Relaxed point defects in AgSe6Y4Na3S2 (P2/m)

Each is one defect in a periodic cell, named by the atoms that it adds and removes. Nearby atoms may have rearranged, and its site needn't be the most stable one. Unless it was free, the lattice is the bulk crystal's, which may come from another functional.

S in place of one Ag atom (Ag7Na24S17Se48Y32, charge +1), loosely relaxed in r2SCAN:
128
Lattice="7.1003 -8.209 0.024 7.1003 8.209 0.024 0.0446 0 27.4504" pbc="T T T"
Ag 8.636 -0.04 0.603
Ag 8.393 -4.099 0.69
Ag 1.314 0.01 0.671
Ag 8.409 4.107 0.693
Se 5.931 -4.085 1.945
Se 2.474 -2.041 1.924
Se 5.918 0.11 1.926
Se 2.481 2.065 1.92
Se 9.583 -2.055 1.957
Se 13.019 0.009 1.985
Se 9.554 2.056 1.974
Se 5.937 4.112 1.978
Y 7.148 -6.147 3.498
Y 7.185 -2.086 3.524
Y 7.153 6.175 3.514
Y 3.598 -4.085 3.561
Y 3.514 0.02 3.585
Y 10.69 0.014 3.617
Y 7.183 2.127 3.598
Y 3.607 4.104 3.588
Se 8.308 -4.092 5.147
Se 4.803 -2.005 5.114
Se 1.192 0.022 5.143
Se 8.29 0 5.146
Se 11.885 -2.043 5.195
Se 4.779 2.046 5.167
Se 11.887 2.073 5.183
Se 8.334 4.149 5.182
Na 5.957 -4.098 7.054
Na 2.399 -2.029 7.054
Na 9.506 -2.048 7.071
Na 5.958 0.004 7.063
Na 13.047 0.014 7.088
Na 2.404 2.056 7.056
Na 9.508 2.059 7.071
Na 5.955 4.121 7.072
Se 7.131 -6.153 8.895
Se 3.581 -4.098 8.879
Se 7.13 -2.052 8.894
Se 3.578 0.002 8.88
Se 10.677 0.003 8.903
Se 7.131 2.056 8.894
Se 3.579 4.106 8.884
Se 7.128 6.163 8.898
Y 8.307 -4.103 10.528
Y 4.756 -2.05 10.516
Y 11.854 -2.049 10.54
Y 1.206 0.002 10.507
Y 8.306 0.002 10.526
Y 4.757 2.052 10.516
Y 11.855 2.053 10.537
Y 8.307 4.107 10.525
S 5.931 -4.105 11.966
S 2.381 -2.054 11.956
S 9.48 -2.052 11.98
S 5.933 0 11.967
S 13.03 0.002 11.991
S 2.382 2.053 11.956
S 9.482 2.054 11.978
S 5.931 4.105 11.965
Na 7.115 -6.164 13.744
Na 7.114 -2.06 13.745
Na 3.566 -0.007 13.73
Na 7.114 2.046 13.743
Na 7.115 6.149 13.743
Na 10.665 -4.112 13.755
Na 10.664 -0.007 13.755
Na 10.665 4.098 13.756
S 8.306 -4.115 15.527
S 4.753 -2.061 15.516
S 11.853 -2.062 15.537
S 1.207 -0.011 15.502
S 8.303 -0.01 15.526
S 4.752 2.04 15.515
S 11.855 2.041 15.538
S 8.304 4.094 15.525
Y 5.932 -4.115 16.966
Y 2.38 -2.065 16.955
Y 9.48 -2.062 16.978
Y 5.933 -0.011 16.968
Y 13.033 -0.011 16.989
Y 2.379 2.042 16.956
Y 9.481 2.042 16.978
Y 5.931 4.095 16.964
Se 7.111 -6.169 18.604
Se 10.659 -4.115 18.617
Se 7.11 -2.066 18.603
Se 3.56 -0.012 18.588
Se 10.66 -0.012 18.612
Se 7.106 2.043 18.599
Se 10.66 4.093 18.612
Se 7.107 6.146 18.603
Na 8.289 -4.127 20.433
Na 4.741 -2.074 20.417
Na 11.836 -2.065 20.437
Na 1.194 -0.018 20.404
Na 8.281 -0.012 20.42
Na 4.737 2.032 20.418
Na 11.84 2.031 20.437
Na 8.28 4.086 20.424
Se 5.917 -4.171 22.316
Se 2.319 -2.11 22.289
Se 5.924 -0.026 22.325
Se 9.452 2.015 22.328
Se 9.455 -2.053 22.358
Se 13.046 -0.028 22.362
Se 2.398 2.038 22.37
Se 5.892 4.068 22.365
Y 10.622 -4.058 23.926
Y 7.022 -2.137 23.938
Y 3.522 -0.114 23.857
Y 10.704 0.012 23.902
Y 7.104 2.035 23.915
Y 10.651 4.085 23.944
Y 7.092 -6.189 23.993
Y 7.077 6.119 23.997
Se 8.319 -4.137 25.537
Se 4.669 -2.057 25.491
Se 8.283 -0.071 25.496
Se 1.209 -0.042 25.51
Se 8.28 4.043 25.534
Se 11.739 -2.056 25.587
Se 11.769 2.037 25.589
Se 4.683 1.885 25.685
Ag 5.806 -4.05 26.777
Ag 12.939 -0.012 26.827
Ag 5.801 4.133 26.805
S 6.283 0.73 27.104

S in place of one Ag atom (Ag7Na24S17Se48Y32, charge +2, atomic moments summing to 0.7 μB), loosely relaxed in r2SCAN:
128
Lattice="7.1003 -8.209 0.024 7.1003 8.209 0.024 0.0446 0 27.4504" pbc="T T T"
Ag 8.704 0.088 0.534
Ag 8.422 -4.066 0.685
Ag 1.255 0.061 0.687
Ag 8.423 4.22 0.707
Se 5.917 -4.015 1.92
Se 2.479 -1.953 1.94
Se 9.534 -1.989 1.938
Se 2.46 2.1 1.934
Se 12.988 0.072 1.959
Se 5.856 0.232 2.005
Se 9.527 2.133 1.961
Se 5.926 4.193 1.953
Y 7.112 -6.089 3.497
Y 7.179 -2.06 3.548
Y 7.122 6.251 3.509
Y 3.594 -4.024 3.562
Y 10.681 -4.041 3.594
Y 10.653 0.067 3.604
Y 7.201 2.271 3.624
Y 3.439 0.074 3.679
Se 8.289 -4.051 5.145
Se 4.785 -1.96 5.124
Se 8.235 0.071 5.103
Se 4.775 2.103 5.146
Se 11.856 -1.987 5.173
Se 1.115 0.082 5.177
Se 11.859 2.119 5.167
Se 8.33 4.237 5.19
Na 5.934 -4.074 7.088
Na 2.389 -2.001 7.107
Na 9.483 -2.017 7.099
Na 5.938 0.039 7.104
Na 13.011 0.041 7.131
Na 2.382 2.101 7.097
Na 9.49 2.091 7.114
Na 5.932 4.153 7.107
Se 7.117 -6.132 8.893
Se 3.572 -4.079 8.876
Se 10.669 -4.078 8.903
Se 7.121 -2.03 8.887
Se 3.571 0.028 8.877
Se 10.664 0.023 8.901
Se 7.122 2.077 8.89
Se 7.119 6.184 8.895
Y 8.299 -4.083 10.53
Y 4.75 -2.033 10.517
Y 11.848 -2.03 10.544
Y 1.2 0.023 10.507
Y 8.3 0.02 10.529
Y 4.75 2.076 10.519
Y 11.848 2.074 10.543
Y 8.302 4.127 10.53
S 5.927 -4.085 11.971
S 2.377 -2.031 11.96
S 9.475 -2.033 11.984
S 5.926 0.019 11.969
S 13.026 0.021 11.995
S 2.376 2.072 11.962
S 9.475 2.072 11.983
S 5.927 4.125 11.971
Na 7.113 -6.15 13.746
Na 7.114 -2.048 13.744
Na 3.561 0.005 13.73
Na 7.111 2.057 13.743
Na 7.113 6.163 13.745
Na 10.66 -4.098 13.752
Na 10.66 0.006 13.751
Na 10.662 4.11 13.752
S 8.312 -4.119 15.528
S 4.76 -2.068 15.515
S 11.858 -2.064 15.539
S 1.211 -0.015 15.503
S 8.314 -0.014 15.527
S 4.759 2.039 15.513
S 11.861 2.037 15.541
S 8.312 4.09 15.524
Y 2.39 -2.07 16.945
Y 2.389 2.035 16.945
Y 5.941 -4.122 16.956
Y 9.489 -2.071 16.971
Y 5.939 -0.017 16.951
Y 13.041 -0.018 16.98
Y 9.489 2.037 16.968
Y 5.939 4.089 16.951
Se 7.122 -6.181 18.592
Se 7.119 -2.072 18.592
Se 3.572 -0.021 18.583
Se 10.669 -0.02 18.604
Se 7.116 2.036 18.586
Se 3.573 4.083 18.587
Se 10.672 4.081 18.607
Se 7.12 6.133 18.593
Na 8.301 -4.149 20.371
Na 4.762 -2.094 20.379
Na 11.879 -2.086 20.392
Na 1.213 -0.038 20.362
Na 8.276 -0.012 20.356
Na 4.764 2.009 20.382
Na 11.871 2.004 20.396
Na 8.303 4.057 20.377
Se 5.972 -4.2 22.305
Se 2.353 -2.147 22.283
Se 9.471 -2.059 22.251
Se 13.092 -0.084 22.347
Se 9.478 1.964 22.301
Se 5.941 -0.04 22.362
Se 2.455 1.983 22.379
Se 5.94 3.973 22.412
Y 10.594 -4.005 23.785
Y 7.09 -2.136 23.927
Y 3.545 -0.177 23.856
Y 10.734 -0.044 23.913
Y 10.689 4.004 23.874
Y 7.121 -6.239 23.974
Y 7.204 1.939 23.962
Y 7.1 6.07 23.993
Se 8.389 -4.188 25.517
Se 4.7 -2.166 25.476
Se 1.251 -0.079 25.526
Se 8.374 -0.125 25.463
Se 8.342 4.009 25.548
Se 11.778 -2.177 25.591
Se 11.804 1.987 25.571
Se 4.788 1.65 26.113
Ag 5.887 -4.16 26.755
Ag 12.928 -0.091 26.792
Ag 5.868 3.999 26.76
S 5.668 -0.021 27.278

S in place of one Y atom (Ag8Na24S17Se48Y31, charge +1), loosely relaxed in r2SCAN:
128
Lattice="7.1003 -8.209 0.024 7.1003 8.209 0.024 0.0446 0 27.4504" pbc="T T T"
Ag 1.329 -0.001 0.646
Ag 8.477 -4.195 0.705
Ag 8.34 -0.002 0.701
Ag 8.477 4.192 0.705
Se 5.943 -4.094 1.946
Se 9.594 -2.041 1.912
Se 9.592 2.037 1.913
Se 5.943 4.089 1.946
Se 2.545 -1.976 1.971
Se 5.833 -0.002 2.001
Se 13.048 -0.002 1.993
Se 2.545 1.972 1.97
Y 7.202 -6.128 3.435
Y 7.193 -2.016 3.435
Y 7.192 2.01 3.435
Y 7.201 6.123 3.435
Y 3.555 -4.097 3.481
Y 3.555 4.092 3.481
Y 10.729 -0.003 3.6
S 3.617 -0.002 3.794
Se 4.652 -1.813 5.02
Se 1.485 -0.002 5.019
Se 4.652 1.808 5.021
Se 8.292 -4.069 5.133
Se 8.328 -0.003 5.138
Se 8.293 4.063 5.133
Se 11.944 -2.087 5.165
Se 11.944 2.08 5.165
Na 9.509 -2.057 7.039
Na 9.509 2.049 7.039
Na 6.018 -4.209 7.122
Na 2.39 -2.077 7.072
Na 5.99 -0.004 7.088
Na 12.965 -0.005 7.133
Na 2.393 2.076 7.073
Na 6.024 4.205 7.124
Se 7.144 -6.184 8.894
Se 3.597 -4.108 8.859
Se 7.131 -2.065 8.874
Se 3.588 -0.002 8.875
Se 10.676 -0.003 8.901
Se 7.13 2.059 8.874
Se 3.598 4.104 8.86
Se 7.145 6.18 8.896
Y 8.323 -4.108 10.525
Y 4.762 -2.054 10.511
Y 11.859 -2.05 10.547
Y 1.232 -0.002 10.528
Y 8.313 -0.002 10.52
Y 4.763 2.049 10.511
Y 11.858 2.046 10.547
Y 8.324 4.102 10.524
S 5.947 -4.108 11.947
S 5.947 -0.002 11.948
S 5.948 4.103 11.947
S 2.398 -2.065 11.951
S 9.486 -2.055 11.964
S 13.042 -0.003 11.986
S 2.399 2.06 11.951
S 9.486 2.051 11.965
Na 7.126 -6.155 13.778
Na 3.58 -4.107 13.766
Na 7.126 -2.055 13.777
Na 3.59 -0.002 13.764
Na 10.673 -0.002 13.79
Na 7.127 2.051 13.777
Na 3.58 4.103 13.765
Na 7.126 6.15 13.778
S 8.308 -4.106 15.528
S 4.756 -2.054 15.516
S 11.856 -2.052 15.538
S 1.209 -0.001 15.503
S 8.307 -0.002 15.53
S 11.857 2.049 15.538
S 4.756 2.051 15.516
S 8.308 4.103 15.529
Y 5.931 -4.107 16.982
Y 2.382 -2.054 16.973
Y 9.484 -2.054 16.996
Y 5.932 -0.001 16.983
Y 13.032 -0.002 17.006
Y 2.382 2.052 16.973
Y 9.485 2.051 16.996
Y 5.931 4.105 16.982
Se 7.107 -6.159 18.6
Se 10.661 -4.105 18.616
Se 7.109 -2.053 18.6
Se 3.559 -0.001 18.589
Se 10.66 -0.002 18.614
Se 7.109 2.051 18.6
Se 10.66 4.102 18.616
Se 7.108 6.156 18.601
Na 1.183 -0.001 20.438
Na 8.286 -4.103 20.462
Na 4.737 -2.052 20.452
Na 11.835 -2.051 20.481
Na 8.287 -0.002 20.466
Na 4.737 2.049 20.452
Na 11.835 2.048 20.48
Na 8.285 4.101 20.463
Se 5.922 -4.104 22.343
Se 2.343 -2.056 22.313
Se 5.928 -0.001 22.342
Se 2.343 2.054 22.314
Se 5.921 4.102 22.344
Se 9.442 -2.051 22.354
Se 13.015 -0.001 22.371
Se 9.442 2.049 22.354
Y 10.645 -4.106 23.931
Y 3.547 -0.001 23.894
Y 10.644 -0.001 23.946
Y 10.645 4.105 23.931
Y 7.063 -6.159 23.986
Y 7.06 -2.056 23.994
Y 7.06 2.055 23.993
Y 7.063 6.157 23.986
Se 1.205 -0.001 25.51
Se 8.303 -4.111 25.555
Se 11.75 -2.054 25.592
Se 4.643 -2.048 25.554
Se 8.277 -0.001 25.558
Se 4.643 2.047 25.553
Se 11.75 2.053 25.591
Se 8.303 4.11 25.555
Ag 5.83 -4.091 26.779
Ag 5.773 0.001 26.841
Ag 12.932 0 26.816
Ag 5.83 4.09 26.779

S in place of one Y atom (Ag8Na24S17Se48Y31, charge -1), loosely relaxed in r2SCAN:
128
Lattice="7.1003 -8.209 0.024 7.1003 8.209 0.024 0.0446 0 27.4504" pbc="T T T"
Ag 8.024 3.091 0.369
Ag 1.303 0.193 0.558
Ag 8.426 -4.11 0.734
Ag 8.302 0.116 0.845
Se 2.312 -1.999 1.776
Se 2.478 2.084 1.847
Se 9.604 -2.007 1.939
Se 5.97 4.091 1.946
Se 5.85 -3.979 1.956
Se 5.899 0.024 2.024
Se 13.064 -0.03 1.973
Se 9.651 2.175 2.087
Y 7.19 -6.055 3.327
Y 7.179 -1.989 3.514
Y 3.584 3.992 3.542
Y 10.702 0.017 3.578
Y 7.102 2.015 3.588
Y 7.09 6.093 3.56
S 2.913 -1.046 3.733
Y 3.616 -3.901 3.751
Se 1.227 0.003 5.011
Se 8.346 -4.15 5.12
Se 11.872 -2.047 5.175
Se 8.372 0.017 5.202
Se 11.967 2.043 5.161
Se 4.85 2.16 5.224
Se 8.318 4.141 5.237
Se 5.089 -2.189 5.422
Na 5.956 0.082 6.938
Na 2.535 2.082 6.919
Na 6.081 -4.245 7.043
Na 2.531 -2.071 6.997
Na 9.484 -2.092 6.974
Na 9.542 2.051 7.003
Na 5.959 4.112 7.001
Na 12.971 -0.055 7.052
Se 7.186 -6.205 8.908
Se 3.619 -4.135 8.914
Se 7.175 -2.071 8.931
Se 3.611 -0.01 8.904
Se 10.703 -0.021 8.936
Se 7.171 2.037 8.931
Se 3.61 4.096 8.916
Se 7.171 6.145 8.909
Y 8.343 -4.121 10.534
Y 4.802 -2.073 10.509
Y 11.896 -2.071 10.548
Y 1.248 -0.025 10.511
Y 8.334 -0.023 10.539
Y 4.794 2.037 10.516
Y 11.897 2.029 10.545
Y 8.345 4.085 10.53
S 5.969 -4.129 11.99
S 2.424 -2.072 11.977
S 9.524 -2.072 12.011
S 5.961 -0.018 11.993
S 13.072 -0.019 12.018
S 2.42 2.032 11.98
S 9.524 2.032 12.006
S 5.971 4.087 11.992
Na 7.149 -6.171 13.739
Na 3.597 -4.118 13.724
Na 7.147 -2.066 13.737
Na 3.598 -0.015 13.724
Na 7.149 2.038 13.738
Na 3.599 4.091 13.726
Na 7.149 6.143 13.738
Na 10.699 -0.015 13.752
S 8.314 -4.102 15.528
S 4.764 -2.05 15.519
S 11.866 -2.05 15.545
S 1.216 0.001 15.506
S 8.316 0.002 15.529
S 4.763 2.055 15.517
S 11.863 2.055 15.542
S 8.314 4.109 15.528
Y 5.94 -4.101 16.97
Y 2.387 -2.049 16.96
Y 9.486 -2.049 16.983
Y 5.94 0.007 16.969
Y 13.041 0.007 16.995
Y 2.387 2.058 16.96
Y 9.486 2.059 16.983
Y 5.94 4.105 16.971
Se 7.113 -6.149 18.596
Se 10.666 -4.097 18.607
Se 7.112 -2.046 18.594
Se 3.565 0.005 18.583
Se 10.665 0.007 18.605
Se 7.114 2.058 18.597
Se 10.667 4.112 18.607
Se 7.111 6.163 18.595
Na 1.176 0.017 20.445
Na 8.283 -4.083 20.476
Na 4.74 -2.034 20.467
Na 11.829 -2.036 20.489
Na 8.285 0.016 20.475
Na 4.734 2.067 20.462
Na 11.837 2.08 20.491
Na 8.279 4.12 20.471
Se 5.916 -4.048 22.317
Se 2.338 -2.023 22.277
Se 9.437 -2.01 22.315
Se 5.92 0.038 22.311
Se 12.997 0.049 22.323
Se 2.338 2.091 22.274
Se 9.444 2.1 22.306
Se 5.9 4.129 22.302
Y 10.621 -4.07 23.915
Y 3.535 0.036 23.874
Y 10.615 0.058 23.916
Y 10.643 4.154 23.923
Y 7.041 6.201 23.927
Y 7.062 -6.1 23.956
Y 7.075 -1.993 23.997
Y 7.075 2.086 23.967
Se 1.173 0.035 25.424
Se 8.287 -4.061 25.52
Se 4.652 -1.991 25.523
Se 11.743 -1.997 25.524
Se 4.651 2.08 25.502
Se 11.757 2.104 25.548
Se 8.271 4.184 25.494
Se 8.301 0.059 25.551
Ag 5.83 -4.041 26.816
Ag 12.888 0.042 26.838
Ag 5.63 4.171 26.831
Ag 5.803 0.067 26.9

S in place of one Y atom (Ag8Na24S17Se48Y31, charge -3), loosely relaxed in r2SCAN:
128
Lattice="7.1003 -8.209 0.024 7.1003 8.209 0.024 0.0446 0 27.4504" pbc="T T T"
Ag 7.962 3.187 0.448
Ag 1.34 0.122 0.619
Ag 8.47 -4.169 0.772
Ag 8.267 0.093 0.853
Se 2.143 -2.379 1.19
Se 9.576 -2.023 1.946
Se 2.492 2.046 1.907
Se 5.957 -4.066 1.994
Se 13.08 0.035 2
Se 5.907 0.053 2.026
Se 9.655 2.076 2.028
Se 5.981 4.166 2.017
S 2.943 -1.43 3.052
Y 7.428 6.287 3.507
Y 7.26 -6.176 3.576
Y 3.617 -3.914 3.585
Y 7.114 -1.99 3.568
Y 10.722 -0.025 3.604
Y 7.127 2.058 3.58
Y 3.61 4.016 3.56
Se 11.922 -2.05 5.138
Se 8.378 -4.092 5.175
Se 8.36 0.024 5.215
Se 11.847 2.086 5.157
Se 4.887 2.173 5.245
Se 8.345 4.151 5.188
Se 5.024 -2.215 5.423
Se 0.981 0.103 5.376
Na 2.503 -1.895 6.751
Na 2.509 2.006 6.808
Na 9.533 -2.065 6.914
Na 5.923 0.045 6.853
Na 9.521 2.122 6.921
Na 5.982 4.194 6.906
Na 6.05 -4.264 6.975
Na 12.901 0.023 6.973
Se 3.607 0.006 8.948
Se 3.6 4.111 8.945
Se 7.152 -6.157 8.983
Se 3.601 -4.113 8.954
Se 7.174 -2.053 8.971
Se 10.692 0.003 8.976
Se 7.157 2.053 8.955
Se 7.151 6.155 8.969
Y 8.333 -4.103 10.549
Y 4.787 -2.057 10.508
Y 1.231 0 10.509
Y 8.323 0.004 10.547
Y 4.784 2.058 10.517
Y 8.332 4.1 10.535
Y 11.884 -2.057 10.557
Y 11.881 2.06 10.566
S 5.958 -4.097 12.038
S 2.412 -2.052 12.009
S 5.952 0.002 12.024
S 2.418 2.051 12.017
S 5.959 4.102 12.031
S 9.513 -2.048 12.051
S 13.059 -0.003 12.056
S 9.51 2.051 12.052
Na 7.149 -6.156 13.711
Na 3.595 -4.099 13.701
Na 7.143 -2.047 13.714
Na 3.593 0.001 13.699
Na 10.696 0.002 13.728
Na 7.145 2.053 13.711
Na 3.597 4.106 13.702
Na 7.147 6.159 13.714
S 8.317 -4.097 15.548
S 4.764 -2.043 15.536
S 1.216 0.009 15.527
S 8.316 0.009 15.549
S 4.769 2.059 15.538
S 8.316 4.112 15.549
S 11.866 -2.045 15.561
S 11.869 2.06 15.562
Y 5.941 -4.093 16.978
Y 2.389 -2.045 16.967
Y 9.491 -2.044 16.991
Y 5.941 0.005 16.98
Y 13.04 0.005 17.005
Y 2.391 2.062 16.968
Y 9.491 2.06 16.992
Y 5.94 4.116 16.98
Se 7.117 -6.147 18.602
Se 10.668 -4.095 18.616
Se 7.118 -2.043 18.605
Se 3.566 0.008 18.593
Se 10.667 0.01 18.618
Se 7.115 2.06 18.602
Se 10.668 4.114 18.615
Se 7.119 6.166 18.606
Na 8.294 -4.081 20.503
Na 4.744 -2.04 20.498
Na 11.841 -2.042 20.521
Na 1.186 0.012 20.482
Na 8.289 0.011 20.508
Na 4.741 2.063 20.496
Na 11.851 2.082 20.518
Na 8.286 4.111 20.502
Se 5.925 -4.063 22.303
Se 2.358 -2.038 22.267
Se 9.462 -2.023 22.304
Se 5.924 0.023 22.297
Se 13.008 0.032 22.316
Se 2.358 2.086 22.262
Se 9.465 2.082 22.291
Se 5.912 4.123 22.291
Y 10.638 -4.079 23.935
Y 3.537 0.026 23.894
Y 10.632 0.043 23.941
Y 10.646 4.136 23.943
Y 7.078 6.189 23.947
Y 7.084 -6.113 23.96
Y 7.097 -2.014 23.992
Y 7.097 2.069 23.961
Se 1.185 0.04 25.416
Se 8.299 -4.074 25.512
Se 4.68 -2.01 25.495
Se 11.781 -2.013 25.524
Se 8.305 0.036 25.521
Se 4.679 2.073 25.488
Se 11.783 2.096 25.537
Se 8.272 4.143 25.474
Ag 5.838 -4.039 26.881
Ag 5.776 0.036 26.93
Ag 12.907 0.047 26.895
Ag 5.463 4.14 26.988

S in place of one Y atom (Ag8Na24S17Se48Y31, charge -2, atomic moments summing to 0.7 μB), relaxed in r2SCAN:
128
Lattice="7.1003 -8.209 0.024 7.1003 8.209 0.024 0.0446 0 27.4504" pbc="T T T"
Ag 7.932 3.047 0.389
Ag 1.346 0.132 0.609
Ag 8.439 -4.165 0.761
Ag 8.275 0.074 0.839
Se 2.249 -2.297 1.353
Se 9.597 -2.027 1.93
Se 2.493 2.053 1.89
Se 5.908 -4.059 1.984
Se 5.9 0.026 2.012
Se 13.097 -0.013 1.997
Se 9.65 2.096 2.036
Se 6.003 4.147 1.997
S 2.919 -1.352 3.236
Y 7.25 -6.147 3.489
Y 7.153 -2.001 3.507
Y 3.617 4.006 3.547
Y 3.6 -3.956 3.644
Y 10.722 -0.018 3.581
Y 7.108 2.028 3.578
Y 7.321 6.209 3.574
Se 8.362 -4.096 5.144
Se 11.921 -2.052 5.143
Se 8.363 0.002 5.19
Se 11.891 2.065 5.159
Se 4.865 2.163 5.235
Se 8.337 4.113 5.214
Se 1.056 0.074 5.281
Se 4.995 -2.182 5.36
Na 9.527 -2.068 6.938
Na 2.484 -1.964 6.869
Na 5.925 0.053 6.891
Na 2.494 2.035 6.854
Na 6.058 -4.231 6.989
Na 12.964 -0.013 7.005
Na 9.529 2.07 6.962
Na 5.969 4.157 6.955
Se 7.162 -6.166 8.944
Se 3.61 -4.108 8.916
Se 7.168 -2.055 8.938
Se 3.608 0.003 8.921
Se 10.7 0.001 8.943
Se 7.161 2.051 8.935
Se 3.604 4.108 8.919
Se 7.161 6.158 8.937
Y 8.34 -4.104 10.533
Y 4.788 -2.055 10.504
Y 11.884 -2.056 10.546
Y 1.24 0 10.507
Y 8.33 0 10.533
Y 4.786 2.055 10.512
Y 11.884 2.056 10.549
Y 8.341 4.099 10.524
S 5.964 -4.101 12.009
S 2.415 -2.055 11.993
S 9.512 -2.05 12.029
S 5.96 -0.001 12.005
S 13.064 -0.002 12.033
S 9.514 2.05 12.027
S 2.417 2.053 12
S 5.966 4.104 12.009
Na 7.146 -6.154 13.722
Na 3.598 -4.101 13.709
Na 7.143 -2.049 13.725
Na 3.598 0.002 13.707
Na 10.699 0.003 13.735
Na 7.145 2.053 13.722
Na 3.598 4.107 13.711
Na 7.147 6.16 13.725
S 8.316 -4.095 15.541
S 4.761 -2.041 15.532
S 1.217 0.012 15.518
S 8.318 0.011 15.542
S 4.765 2.063 15.532
S 8.316 4.114 15.541
S 11.864 -2.042 15.556
S 11.866 2.062 15.558
Y 5.941 -4.09 16.979
Y 2.386 -2.042 16.968
Y 9.488 -2.042 16.992
Y 5.941 0.01 16.978
Y 13.042 0.009 17.003
Y 2.388 2.065 16.969
Y 9.488 2.065 16.992
Y 5.941 4.118 16.978
Se 7.114 -6.142 18.604
Se 3.568 -4.09 18.593
Se 10.668 -4.091 18.615
Se 7.116 -2.038 18.606
Se 3.567 0.013 18.592
Se 10.668 0.015 18.616
Se 7.114 2.065 18.603
Se 7.116 6.17 18.605
Na 8.295 -4.074 20.494
Na 4.746 -2.026 20.485
Na 11.841 -2.032 20.507
Na 1.186 0.022 20.465
Na 8.291 0.025 20.493
Na 4.742 2.074 20.482
Na 11.851 2.089 20.511
Na 8.284 4.122 20.488
Se 5.92 -4.054 22.325
Se 2.35 -2.028 22.288
Se 9.452 -2.012 22.32
Se 5.923 0.036 22.319
Se 13.009 0.039 22.337
Se 2.35 2.089 22.283
Se 9.457 2.095 22.312
Se 5.909 4.132 22.31
Y 10.631 -4.07 23.937
Y 3.537 0.031 23.903
Y 10.627 0.052 23.941
Y 7.075 -6.106 23.976
Y 7.085 -2.003 24.006
Y 7.09 2.085 23.978
Y 10.642 4.145 23.953
Y 7.067 6.192 23.959
Se 1.18 0.038 25.439
Se 8.293 -4.064 25.527
Se 4.67 -2.003 25.521
Se 11.764 -2 25.534
Se 8.306 0.048 25.538
Se 4.667 2.085 25.502
Se 8.272 4.163 25.506
Se 11.771 2.097 25.557
Ag 5.831 -4.044 26.859
Ag 12.905 0.045 26.885
Ag 5.783 0.068 26.905
Ag 5.519 4.169 26.941

Se in place of one Na atom (Ag8Na23S16Se49Y32, charge +1), loosely relaxed in r2SCAN:
128
Lattice="7.1003 -8.209 0.024 7.1003 8.209 0.024 0.0446 0 27.4504" pbc="T T T"
Ag 1.335 0.039 0.628
Ag 8.358 0.058 0.649
Ag 8.428 -4.107 0.676
Ag 8.402 4.125 0.675
Se 5.882 -4.026 1.895
Se 2.457 -2.019 1.945
Se 9.563 -1.987 1.886
Se 9.609 2.066 1.901
Se 5.879 0.043 1.961
Se 13.067 0.017 2.003
Se 2.484 2.056 1.959
Se 5.895 4.051 1.955
Y 7.115 -6.018 3.422
Y 7.258 2.034 3.421
Y 7.107 6.07 3.43
Y 10.597 -3.998 3.519
Y 7.157 -2.019 3.47
Y 3.582 -4.088 3.553
Y 3.599 -0.036 3.597
Y 10.716 0.023 3.586
Se 8.298 -4.054 5.098
Se 4.801 -2.078 5.148
Se 8.315 0.024 5.135
Se 1.054 0.082 5.129
Se 8.275 4.095 5.141
Se 11.905 -2.023 5.166
Se 11.876 2.085 5.162
Se 4.782 2.198 5.168
Se 3.018 0.946 6.522
Na 6.038 -4.17 7.059
Na 2.422 -2.215 7.062
Na 9.518 -2.129 7.066
Na 6.091 -0.084 7.074
Na 9.504 2.039 7.069
Na 5.942 4.168 7.129
Na 12.992 0.058 7.157
Se 7.127 -6.172 8.943
Se 3.602 -4.123 8.89
Se 7.144 -2.071 8.906
Se 3.597 -0.003 8.93
Se 10.665 -0.006 8.925
Se 7.129 2.058 8.899
Se 3.603 4.109 8.916
Se 7.146 6.18 8.905
Y 8.34 -4.129 10.523
Y 8.309 -0.001 10.546
Y 8.328 4.111 10.538
Y 4.813 -2.137 10.561
Y 11.845 -2.054 10.561
Y 1.154 0.025 10.554
Y 11.862 2.037 10.563
Y 4.781 2.123 10.556
S 2.414 -2.034 11.926
S 5.912 -0.006 11.934
S 5.949 -4.119 11.996
S 9.48 -2.048 11.992
S 13.026 -0.002 12.031
S 2.402 2.048 11.97
S 9.476 2.054 11.989
S 5.961 4.121 11.992
Na 7.133 -6.156 13.8
Na 10.658 -4.094 13.804
Na 7.137 -2.055 13.78
Na 3.585 -0.001 13.758
Na 10.653 -0.003 13.8
Na 7.132 2.052 13.782
Na 10.664 4.1 13.798
Na 7.137 6.158 13.786
S 8.304 -4.104 15.54
S 4.758 -2.054 15.516
S 11.857 -2.053 15.543
S 1.209 -0.002 15.508
S 8.3 0 15.535
S 4.759 2.053 15.517
S 11.854 2.053 15.543
S 8.307 4.106 15.536
Y 5.929 -4.105 16.986
Y 2.386 -2.049 16.974
Y 9.486 -2.05 16.999
Y 5.928 -0.001 16.984
Y 13.03 0.001 17.006
Y 2.386 2.05 16.973
Y 9.485 2.05 16.998
Y 5.929 4.105 16.984
Se 7.11 -6.158 18.601
Se 10.66 -4.105 18.616
Se 7.11 -2.053 18.602
Se 3.561 0.001 18.594
Se 10.661 0 18.618
Se 7.109 2.053 18.601
Se 10.659 4.105 18.615
Se 7.109 6.157 18.601
Na 4.737 -2.053 20.44
Na 1.186 0.001 20.426
Na 4.737 2.055 20.441
Na 8.285 -4.104 20.451
Na 11.838 -2.051 20.466
Na 8.285 0.001 20.451
Na 11.838 2.054 20.465
Na 8.287 4.106 20.451
Se 5.919 -4.103 22.328
Se 2.344 -2.051 22.306
Se 9.444 -2.047 22.329
Se 5.92 0.003 22.323
Se 2.344 2.059 22.302
Se 9.446 2.055 22.332
Se 5.922 4.113 22.325
Se 13.022 0.004 22.353
Y 10.648 -4.097 23.91
Y 3.543 0.007 23.883
Y 10.646 0.002 23.915
Y 10.644 4.105 23.917
Y 7.065 -6.152 23.972
Y 7.061 -2.052 23.968
Y 7.06 2.06 23.965
Y 7.063 6.161 23.972
Se 8.309 -4.1 25.527
Se 4.642 -2.044 25.539
Se 1.2 0.004 25.495
Se 8.288 0.006 25.515
Se 4.644 2.059 25.54
Se 8.297 4.109 25.534
Se 11.75 -2.045 25.577
Se 11.748 2.047 25.572
Ag 5.836 -4.103 26.732
Ag 5.802 0.004 26.776
Ag 12.931 0.001 26.821
Ag 5.817 4.107 26.775
